Relaxed crystal structures

Mn2GaCr3S8 (R-3m), relaxed in r2SCAN:
{"group": "R-3m", "cell": {"a": 7.166, "c": 17.578}, "sites": [["Mn", "6c", 0, 0, 0.3752], ["Ga", "3a", 0, 0, 0], ["Cr", "9d", 0.5, 0, 0.5], ["S", "6c", 0, 0, 0.2384], ["S", "18h", 0.1532, 0.8468, 0.088]]}

Mn2GaCrS4 (P-3m1), relaxed in r2SCAN:
{"group": "P-3m1", "cell": {"a": 3.686, "c": 13.562}, "sites": [["Ga", "1a", 0, 0, 0], ["Cr", "1b", 0, 0, 0.5], ["Mn", "2d", "1/3", "2/3", 0.2331], ["S", "2d", "1/3", "2/3", 0.8444], ["S", "2d", "1/3", "2/3", 0.4087]]}

Mn2GaCrS4 (P21/m), relaxed in r2SCAN:
{"group": "P2_1/m", "cell": {"a": 6.28, "b": 3.706, "c": 14.494, "beta": 94.58}, "sites": [["Ga", "2e", 0.1134, 0.25, 0.0585], ["Cr", "2e", 0.2531, 0.25, 0.5026], ["Mn", "2e", 0.5307, 0.25, 0.2444], ["Mn", "2e", 0.9464, 0.25, 0.7454], ["S", "2e", 0.6488, 0.25, 0.8343], ["S", "2e", 0.8661, 0.25, 0.1857], ["S", "2e", 0.5648, 0.25, 0.4116], ["S", "2e", 0.927, 0.25, 0.5827]]}

Ga2Cr5S8 (C2/m), relaxed in r2SCAN:
{"group": "C2/m", "cell": {"a": 26.86, "b": 3.495, "c": 6.068, "beta": 93.91}, "sites": [["Cr", "2a", 0, 0, 0], ["Cr", "4i", 0.1089, 0, 0.0429], ["Cr", "4i", 0.6027, 0, 0.5197], ["S", "4i", 0.0548, 0, 0.3395], ["S", "4i", 0.5567, 0, 0.8568], ["S", "4i", 0.1522, 0, 0.7048], ["S", "4i", 0.662, 0, 0.2289], ["Ga", "4i", 0.2144, 0, 0.4471]]}

Cr5S9 (R-3m), relaxed in r2SCAN:
{"group": "R-3m", "cell": {"a": 10.22, "c": 16.438}, "sites": [["Cr", "3a", 0, 0, 0], ["Cr", "3b", 0, 0, 0.5], ["Cr", "6c", 0, 0, 0.1807], ["Cr", "18g", 0.3459, 0, 0.5], ["S", "18h", 0.1079, 0.8921, 0.0882], ["S", "18h", 0.448, 0.552, 0.0922], ["S", "18h", 0.7782, 0.2218, 0.0786]]}

Cr5S8 (C2/m), relaxed in r2SCAN:
{"group": "C2/m", "cell": {"a": 17.894, "b": 3.448, "c": 8.573, "beta": 104.32}, "sites": [["Cr", "2d", 0, 0.5, 0.5], ["Cr", "4i", 0.1557, 0, 0.4678], ["Cr", "4i", 0.7962, 0, 0.158], ["S", "4i", 0.0763, 0, 0.6507], ["S", "4i", 0.5858, 0, 0.3207], ["S", "4i", 0.2636, 0, 0.3448], ["S", "4i", 0.6707, 0, -0.0053]]}

Mn9Ga8S20 (P3m1), relaxed in r2SCAN:
{"group": "P3m1", "cell": {"a": 7.415, "c": 16.818}, "sites": [["Ga", "1a", 0, 0, 0.011], ["S", "3d", 0.8406, 0.1594, 0.1257], ["S", "1b", "1/3", "2/3", 0.1292], ["Ga", "3d", 0.1659, 0.8341, 0.188], ["Mn", "1c", "2/3", "1/3", 0.1824], ["S", "3d", 0.1665, 0.8335, 0.318], ["S", "1c", "2/3", "1/3", 0.3163], ["Mn", "3d", 0.8293, 0.1707, 0.3957], ["Mn", "1b", "1/3", "2/3", 0.3975], ["S", "1a", 0, 0, 0.4853], ["S", "3d", 0.4997, 0.5003, 0.4864], ["Mn", "3d", 0.1659, 0.8341, 0.5727], ["Mn", "1c", "2/3", "1/3", 0.5733], ["S", "3d", 0.8333, 0.1667, 0.6542], ["S", "1b", "1/3", "2/3", 0.6535], ["Ga", "3d", 0.8329, 0.1671, 0.784], ["Ga", "1b", "1/3", "2/3", 0.7832], ["S", "3d", 0.167, 0.833, 0.8432], ["S", "1c", "2/3", "1/3", 0.844]]}

Cr9S14 (P6/m), relaxed in r2SCAN:
{"group": "P6/m", "cell": {"a": 13.623, "c": 3.45}, "sites": [["Cr", "3f", 0.5, 0, 0], ["Cr", "6k", 0.5206, 0.2105, 0.5], ["S", "2c", "1/3", "2/3", 0], ["S", "6k", 0.6244, 0.1158, 0.5], ["S", "6j", 0.4011, 0.1066, 0]]}

Ga2Cr11S16 (C2/m), relaxed in r2SCAN:
{"group": "C2/m", "cell": {"a": 49.709, "b": 3.492, "c": 5.985, "beta": 90.92}, "sites": [["Cr", "2a", 0, 0, 0], ["Cr", "4i", 0.0602, 0, 0.0402], ["Cr", "4i", 0.5553, 0, 0.4978], ["Cr", "4i", 0.6141, 0, 0.5339], ["Cr", "4i", 0.6744, 0, 0.5719], ["Cr", "4i", 0.1702, 0, 0.0369], ["S", "4i", 0.0289, 0, 0.3393], ["S", "4i", 0.5312, 0, 0.8569], ["S", "4i", 0.5864, 0, 0.1993], ["S", "4i", 0.0826, 0, 0.6812], ["S", "4i", 0.6437, 0, 0.8741], ["S", "4i", 0.1456, 0, 0.3934], ["S", "4i", 0.6962, 0, 0.2146], ["S", "4i", 0.2034, 0, 0.7375], ["Ga", "4i", 0.731, 0, 0.9517]]}
